Relaxed structures from a DFT study of the aqueous oxidation of the Ge-H bond of Ge(GeH3)F2-H (a cluster model of germanium) by peracetic acid; 3 further explicit waters, one-step oxidation

They can include metastable forms and fragments. Learned potentials proposed many of the starting structures.

The reactants' complex (2 C, 2 F, 2 Ge, 14 H and 6 O atoms, singlet), relaxed in B3LYP-D4 in a continuum of water:
26
pbc="F F F"
F 1.358 0.668 -2.297
Ge -0.309 1.322 -2.54
F -0.135 1.601 -4.32
Ge -1.975 -0.448 -2.306
H -0.269 2.75 -1.99
O -0.027 0.921 0.145
O -1.075 0.807 1.103
C -1.3 -0.473 1.483
C -2.485 -0.548 2.394
O -0.631 -1.412 1.104
O 1.605 -1.608 -0.623
O 2.023 1.521 1.584
O 3.56 -0.628 1.015
H -2.814 -0.425 -3.592
H -2.831 -0.145 -1.073
H -1.207 -1.766 -2.16
H 0.781 1.193 0.711
H -2.743 0.432 2.814
H -2.277 -1.272 3.193
H -3.337 -0.92 1.8
H 0.814 -1.467 -0.06
H 1.554 -0.886 -1.276
H 2.479 2.319 1.274
H 2.658 0.771 1.428
H 2.892 -1.071 0.429
H 3.689 -1.235 1.759

The products' complex (2 C, 2 F, 2 Ge, 14 H and 6 O atoms, singlet), relaxed in B3LYP-D4 in a continuum of water:
26
pbc="F F F"
F -1.105 -1.26 2.116
Ge -0.693 -2.011 0.533
F -1.928 -3.288 0.54
Ge 1.637 -2.768 0.418
H -0.759 -0.218 -0.96
O -1.417 -0.89 -0.641
O 1.854 0.94 0.21
C 1.629 0.83 -1.081
C 2.876 0.764 -1.913
O 0.494 0.787 -1.562
O -0.121 1.381 1.805
O -3.68 0.563 -0.066
O -2.21 2.74 0.712
H 1.568 -4.293 0.535
H 2.142 -2.285 -0.941
H 2.332 -2.098 1.603
H -2.917 -0.035 -0.247
H 3.526 -0.041 -1.536
H 3.43 1.71 -1.809
H 2.629 0.589 -2.966
H 1.004 1.071 0.769
H -0.52 0.538 2.087
H -4.141 0.163 0.687
H -2.795 1.999 0.411
H -1.973 3.218 -0.097
H -0.864 1.893 1.391

An intermediate (2 C, 2 F, 2 Ge, 14 H and 6 O atoms, singlet), relaxed in B3LYP-D4 in a continuum of water:
26
pbc="F F F"
F 1.212 0.512 0.879
Ge 0.318 2.023 0.497
F -0.43 2.033 2.239
Ge -1.795 1.777 -0.689
H 1.227 3.228 0.751
O -1.706 -1.968 1.282
O -0.311 -2.266 1.18
C 0.196 -2.007 -0.042
C 1.633 -2.423 -0.115
O -0.462 -1.542 -0.952
O -1.717 -0.128 3.132
O 0.944 -0.221 -2.932
O 1.412 1.954 -1.462
H -2.438 3.174 -0.712
H -1.554 1.275 -2.117
H -2.668 0.804 0.113
H -1.698 -1.252 2.003
H 2.18 -1.703 -0.736
H 1.673 -3.409 -0.604
H 2.086 -2.498 0.881
H -1.25 -0.425 3.928
H -1.231 0.675 2.83
H 0.412 -0.77 -2.312
H 1.252 1.143 -2.029
H 0.341 -0.006 -3.66
H 2.375 2.02 -1.354
